Relaxed structures: WSTe on SnSb2Te4

In the stack, the two sheets are strained by up to about 3% to share a cell.

The stack (S7Sb8Sn4Te23W7), relaxed in r2SCAN+rVV10:
49
Lattice="8.7533 0 0 -4.3766 7.5806 0 0 0 32.2438" pbc="T T F"
Te 0 0 7.024
Te 4.377 0 7.024
Te -2.189 3.79 7.024
Te 2.188 3.79 7.024
Sb 2.188 1.263 8.654
Sb 6.565 1.264 8.655
Sb 0 5.054 8.655
Sb 4.376 5.054 8.655
Te 0 2.527 10.646
Te 4.377 2.527 10.645
Te -2.189 6.317 10.645
Te 2.189 6.317 10.645
Sn 0 0 12.529
Sn 4.376 0 12.53
Sn -2.188 3.789 12.529
Sn 2.189 3.791 12.529
Te 2.19 1.261 14.422
Te 6.564 1.265 14.422
Te 0.001 5.055 14.423
Te 4.374 5.053 14.423
Sb -0.003 2.527 16.397
Sb 4.377 2.526 16.396
Sb -2.186 6.321 16.398
Sb 2.188 6.314 16.399
Te 0.003 0.004 18.045
Te -2.179 3.783 18.033
Te 2.183 3.798 18.036
Te -0.007 7.576 18.041
Te -0.316 1.978 21.846
Te 0.309 5.223 21.848
Te -2.19 7.389 21.847
Te 5.317 0.896 21.857
Te 2.816 3.053 21.863
Te 5.931 4.144 21.867
Te 3.433 6.302 21.852
W 0.309 0.171 23.762
W 3.438 1.25 23.771
W 6.565 2.336 23.772
W 0.934 3.419 23.767
W 4.058 4.503 23.777
W -1.564 5.587 23.769
W 1.56 6.667 23.768
S 5.314 0.891 25.261
S -0.313 1.973 25.259
S 2.808 3.056 25.262
S 5.938 4.143 25.261
S 0.311 5.224 25.26
S 3.435 6.311 25.261
S -2.193 7.389 25.257
